Relaxed structures: Cmcm YGe(001) on Fm-3m NaCl(100)

5 cells of YGe(001) on 8 of NaCl(100), with [010] along [010]; the film is strained by +3.9% and +3.9% in the plane and −1.9% along its normal. The learned potential PET-MAD placed the film on the substrate, for up to three pairs of terminations. DFT then relaxed up to 6 Å on each side of the interface, with the rest of the substrate held and the rest of the film rigid, and the same atoms of each slab alone.

The interface (56 Cl, 30 Ge, 56 Na and 30 Y atoms), relaxed in r2SCAN+rVV10:
172
Lattice="-7.8509 7.8509 0 -3.9255 -11.7764 0 0 0 43.2" pbc="T T F"
Cl -5.885 -5.891 6.788
Cl -9.811 -1.965 6.788
Cl -5.885 -1.965 6.788
Cl -1.96 -1.965 6.788
Cl -9.811 1.96 6.788
Cl -5.885 1.96 6.788
Cl -1.96 1.96 6.788
Cl -5.885 5.886 6.788
Na -7.848 -7.852 6.894
Na -3.922 -7.852 6.894
Na -11.773 -3.926 6.894
Na -7.848 -3.926 6.894
Na -3.922 -3.926 6.894
Na -7.848 -0.001 6.894
Na -3.922 -0.001 6.894
Na -7.848 3.924 6.894
Na -5.877 -9.809 9.602
Cl -7.848 -7.852 9.633
Cl -3.923 -7.851 9.633
Na -9.803 -5.883 9.602
Na -5.877 -5.883 9.602
Cl -11.774 -3.926 9.633
Cl -7.848 -3.926 9.633
Cl -3.923 -3.926 9.633
Na -9.803 -1.958 9.602
Na -5.877 -1.958 9.602
Na -1.952 -1.958 9.602
Cl -7.848 -0.001 9.633
Cl -3.923 -0.001 9.633
Na -9.803 1.968 9.602
Na -5.877 1.968 9.602
Cl -7.848 3.925 9.633
Na -3.925 -7.851 12.4
Cl -5.888 -5.888 12.4
Cl -1.963 -5.888 12.4
Na -7.851 -3.926 12.4
Na -3.926 -3.926 12.4
Cl -9.814 -1.963 12.4
Cl -5.888 -1.963 12.4
Cl -1.963 -1.963 12.4
Na -7.851 0 12.4
Na -3.926 0 12.4
Na 0 0 12.4
Cl -5.888 1.963 12.4
Cl -1.963 1.963 12.4
Na -7.851 3.925 12.4
Na -3.926 3.925 12.4
Cl -5.888 5.888 12.4
Cl -3.925 -7.851 15.176
Na -5.888 -5.888 15.176
Na -1.963 -5.888 15.176
Cl -7.851 -3.926 15.176
Cl -3.926 -3.926 15.176
Na -9.814 -1.963 15.176
Na -5.888 -1.963 15.176
Na -1.963 -1.963 15.176
Cl -7.851 0 15.176
Cl -3.926 0 15.176
Cl 0 0 15.176
Na -5.888 1.963 15.176
Na -1.963 1.963 15.176
Cl -7.851 3.925 15.176
Cl -3.926 3.925 15.176
Na -5.888 5.888 15.176
Na -3.925 -7.851 17.952
Cl -5.888 -5.888 17.952
Cl -1.963 -5.888 17.952
Na -7.851 -3.926 17.952
Na -3.926 -3.926 17.952
Cl -9.814 -1.963 17.952
Cl -5.888 -1.963 17.952
Cl -1.963 -1.963 17.952
Na -7.851 0 17.952
Na -3.926 0 17.952
Na 0 0 17.952
Cl -5.888 1.963 17.952
Cl -1.963 1.963 17.952
Na -7.851 3.925 17.952
Na -3.926 3.925 17.952
Cl -5.888 5.888 17.952
Cl -3.932 -7.785 20.704
Na -5.976 -5.84 20.691
Na -5.9 -2.029 20.747
Na -9.901 -1.903 20.708
Na -1.983 -1.92 20.684
Cl -4.006 -0.014 20.672
Na -9.692 2.017 20.706
Na -5.923 1.989 20.706
Cl -7.833 4.005 20.676
Cl -7.816 -7.878 20.769
Na -9.776 -5.885 20.759
Cl -3.91 -3.992 20.813
Cl -7.95 -3.845 20.791
Cl -11.734 -3.893 20.87
Cl -7.891 -0.06 20.912
Na -1.965 1.904 20.854
Na -3.825 -6.923 23.209
Cl -2.111 -1.896 23.311
Na -4.351 -0.102 23.343
Cl -6.069 -5.766 23.379
Cl -5.958 2.112 23.354
Na -7.801 4.281 23.405
Na -7.99 -3.895 23.594
Na -3.774 3.741 23.711
Cl -9.643 -5.909 23.76
Na -3.773 -3.863 23.837
Cl -5.986 -2.195 23.757
Cl -9.385 2.207 23.796
Na -7.817 -0.03 24.039
Cl -2.301 1.403 23.983
Cl -10.766 -1.243 24.124
Na -7.865 7.787 24.209
Ge -9.217 -2.815 26.516
Ge -0.71 -2.04 26.521
Y -3.949 -8.159 26.587
Y -9.39 -5.86 26.597
Ge -3.976 -5.079 26.606
Y -6.21 -2.615 26.604
Ge -6.122 0.501 26.554
Y -3.118 0.673 26.568
Y -8.72 2.806 26.58
Ge -7.066 -8.031 26.694
Ge -5.857 -9.322 28.547
Ge -2.73 -6.217 28.525
Y -11.493 -3.704 28.461
Y -2.879 -2.898 28.505
Ge -5.071 -0.695 28.54
Y -8.364 -0.561 28.475
Ge -7.433 4.781 28.548
Y -6.021 -6.017 28.594
Ge -8.183 -3.882 28.561
Y -5.252 2.609 28.567
Y -3.83 -8.216 30.513
Y -9.341 -5.848 30.532
Y -6.195 -2.705 30.522
Ge -9.529 -2.516 30.491
Ge -0.896 -1.718 30.504
Y -3.054 0.428 30.51
Ge -6.403 0.621 30.525
Y -8.557 2.781 30.511
Ge -7.185 -8.004 30.575
Ge -4.03 -4.854 30.551
Ge -5.808 -9.393 32.451
Ge -2.667 -6.252 32.451
Y -5.982 -6.073 32.456
Ge -8.163 -3.897 32.451
Y -11.477 -3.717 32.456
Y -2.841 -2.932 32.456
Ge -5.022 -0.757 32.451
Y -8.337 -0.577 32.456
Y -5.197 2.563 32.456
Ge -7.378 4.739 32.451
Ge -7.144 -8.051 34.412
Ge -4.004 -4.91 34.412
Ge -9.499 -2.555 34.412
Ge -0.863 -1.77 34.412
Ge -6.359 0.585 34.412
Y -3.838 -8.222 34.466
Y -9.334 -5.867 34.466
Y -6.193 -2.727 34.466
Y -3.053 0.414 34.466
Y -8.549 2.769 34.466
Y -5.912 -6.144 36.324
Y -11.408 -3.789 36.324
Y -2.771 -3.003 36.324
Y -8.267 -0.648 36.324
Y -5.127 2.492 36.324
Ge -6.019 -9.18 36.424
Ge -2.879 -6.04 36.424
Ge -8.374 -3.685 36.424
Ge -5.234 -0.544 36.424
Ge -7.589 4.951 36.424

The strained slab of Cmcm YGe(001) alone (30 Ge and 30 Y atoms), relaxed in r2SCAN+rVV10:
60
Lattice="-7.8509 7.8509 0 -3.9255 -11.7764 0 0 0 23.04" pbc="T T F"
Ge -6.964 -8.228 6.541
Ge -3.823 -5.087 6.541
Ge -9.319 -2.732 6.541
Ge -0.683 -1.947 6.541
Ge -6.179 0.408 6.541
Y -3.941 -8.117 6.689
Y -9.436 -5.762 6.689
Y -6.296 -2.622 6.689
Y -3.155 0.519 6.689
Y -8.651 2.874 6.689
Y -6.03 -6.03 8.524
Y -11.526 -3.675 8.524
Y -2.89 -2.889 8.524
Y -8.386 -0.534 8.524
Y -5.245 2.606 8.524
Ge -5.882 -9.324 8.584
Ge -2.742 -6.184 8.584
Ge -8.237 -3.829 8.584
Ge -5.097 -0.688 8.584
Ge -7.452 4.807 8.584
Y -3.87 -8.18 10.541
Ge -7.216 -7.972 10.546
Y -9.366 -5.825 10.541
Ge -4.075 -4.831 10.546
Y -6.225 -2.684 10.541
Ge -9.571 -2.476 10.546
Ge -0.935 -1.691 10.546
Y -3.085 0.456 10.541
Ge -6.431 0.664 10.546
Y -8.581 2.811 10.541
Ge -5.861 -9.342 12.471
Ge -2.72 -6.201 12.471
Y -6.035 -6.022 12.476
Ge -8.216 -3.846 12.471
Y -11.531 -3.666 12.476
Y -2.895 -2.881 12.476
Ge -5.076 -0.706 12.471
Y -8.39 -0.526 12.476
Y -5.25 2.614 12.476
Ge -7.431 4.79 12.471
Ge -7.197 -8 14.432
Ge -4.057 -4.859 14.432
Ge -9.553 -2.504 14.432
Ge -0.917 -1.719 14.432
Ge -6.412 0.636 14.432
Y -3.891 -8.171 14.486
Y -9.387 -5.816 14.486
Y -6.247 -2.676 14.486
Y -3.106 0.465 14.486
Y -8.602 2.82 14.486
Y -5.965 -6.093 16.344
Y -11.461 -3.738 16.344
Y -2.825 -2.952 16.344
Y -8.32 -0.597 16.344
Y -5.18 2.543 16.344
Ge -6.072 -9.129 16.444
Ge -2.932 -5.989 16.444
Ge -8.428 -3.634 16.444
Ge -5.287 -0.493 16.444
Ge -7.643 5.002 16.444
